Relaxed structures: P63/mmc Er(10-10) on P42/mnm TaO2(110)

2 cells of Er(10-10) on 2 of TaO2(110), with [0001] along [001]; the film is strained by +3.5% and −1.9% in the plane and −0.5% along its normal. The learned potential PET-MAD placed the film on the substrate, for up to three pairs of terminations. DFT then relaxed up to 6 Å on each side of the interface, with the rest of the substrate held and the rest of the film rigid, and the same atoms of each slab alone.

The interface (16 Er, 32 O and 16 Ta atoms), relaxed in r2SCAN+rVV10:
64
Lattice="5.7068 0 0 0 6.9976 0 0 0 38.4" pbc="T T F"
O 0.005 0.004 6.722
O 2.859 0.004 6.722
O 1.432 4.9 7.836
O 4.286 4.9 7.836
O 1.433 2.078 7.855
O 4.286 2.078 7.855
Ta 1.433 6.985 7.976
Ta 4.286 6.985 7.976
Ta 0.011 3.491 8.294
Ta 2.865 3.491 8.294
O 0.003 6.989 9.465
O 2.856 6.989 9.465
O 2.853 3.501 10.141
O 5.706 3.501 10.141
O 1.423 1.504 11.543
O 4.277 1.504 11.543
O 1.426 5.492 11.548
O 4.28 5.492 11.548
Ta 0 6.996 11.604
Ta 2.853 6.996 11.604
Ta 1.429 3.498 11.685
Ta 4.282 3.498 11.685
O 0 3.499 13.133
O 2.853 3.499 13.133
O 0 0 13.629
O 2.853 0 13.629
O 4.387 1.947 15.1
O 1.478 2.029 15.099
Ta 3.015 3.499 15.101
O 1.477 4.969 15.098
O 4.387 5.052 15.098
Ta 1.475 0 15.165
Ta 4.158 0.001 15.188
Ta 5.692 3.5 15.169
O 0.017 0 16.608
O 2.797 6.995 16.737
O 2.782 3.502 17.046
O 5.702 3.501 17.149
Ta 5.6 0.002 18.645
O 4.376 1.59 18.602
Ta 1.461 3.501 18.557
Ta 4.133 3.5 18.608
O 4.376 5.411 18.604
Ta 3.035 0.002 18.792
O 1.448 1.509 18.788
O 1.448 5.492 18.788
O 0.01 3.5 20.16
O 2.747 3.5 20.241
Er 1.373 1.692 21.09
Er 1.374 5.309 21.091
Er 4.254 3.5 21.878
Er 4.239 0.001 22.043
Er 1.381 0.002 24.195
Er 1.398 3.501 24.225
Er 4.245 1.757 25.066
Er 4.245 5.244 25.066
Er 1.394 1.75 27.16
Er 1.394 5.249 27.16
Er 4.249 0.004 28.263
Er 4.249 3.503 28.263
Er 1.392 3.496 30.244
Er 1.392 6.995 30.244
Er 4.243 1.749 31.368
Er 4.243 5.248 31.368

The slab of P42/mnm TaO2(110) alone (32 O and 16 Ta atoms), relaxed in r2SCAN+rVV10:
48
Lattice="5.7068 0 0 0 6.9976 0 0 0 26.88" pbc="T T F"
O 0.005 0.004 6.774
O 2.859 0.004 6.774
O 1.433 2.078 7.906
O 4.286 2.078 7.906
O 1.432 4.9 7.887
O 4.286 4.9 7.887
Ta 1.433 6.985 8.027
Ta 4.286 6.985 8.027
Ta 0.011 3.491 8.345
Ta 2.865 3.491 8.345
O 0.003 6.989 9.516
O 2.856 6.989 9.516
O 2.853 3.501 10.192
O 5.706 3.501 10.192
O 1.423 1.504 11.595
O 4.277 1.504 11.595
O 1.426 5.492 11.599
O 4.28 5.492 11.599
Ta 1.429 3.498 11.736
Ta 4.282 3.498 11.736
Ta 0 6.996 11.655
Ta 2.853 6.996 11.655
O 0 3.499 13.184
O 2.853 3.499 13.184
O 0 0 13.68
O 2.853 0 13.68
Ta 1.356 0 15.155
Ta 4.38 0 15.155
Ta 2.917 3.498 15.215
Ta 5.592 3.498 15.213
O 1.399 2.032 15.253
O 1.399 4.965 15.254
O 4.224 1.951 15.371
O 4.224 5.046 15.372
O 2.828 6.995 16.647
O 0.03 6.996 16.74
O 2.84 3.497 17.368
O 5.663 3.498 17.364
Ta 2.917 0.001 18.492
Ta 5.603 0.001 18.591
Ta 1.398 3.5 18.792
O 1.417 1.411 18.854
Ta 4.248 3.499 18.873
O 1.417 5.587 18.852
O 4.25 1.477 18.965
O 4.251 5.521 18.959
O 2.799 3.496 20.069
O 5.706 3.497 20.067

The strained slab of P63/mmc Er(10-10) alone (16 Er atoms), relaxed in r2SCAN+rVV10:
16
Lattice="5.7068 0 0 0 6.9976 0 0 0 24" pbc="T T F"
Er 1.406 1.753 6.996
Er 1.406 5.252 6.996
Er 4.26 0.003 8.063
Er 4.261 3.502 8.063
Er 1.407 0.004 9.939
Er 1.408 3.502 9.939
Er 4.262 1.753 11.047
Er 4.262 5.252 11.048
Er 1.41 1.751 13.069
Er 1.41 5.25 13.069
Er 4.266 0.005 14.172
Er 4.266 3.504 14.172
Er 1.408 3.497 16.153
Er 1.408 6.996 16.153
Er 4.259 1.75 17.277
Er 4.259 5.249 17.277
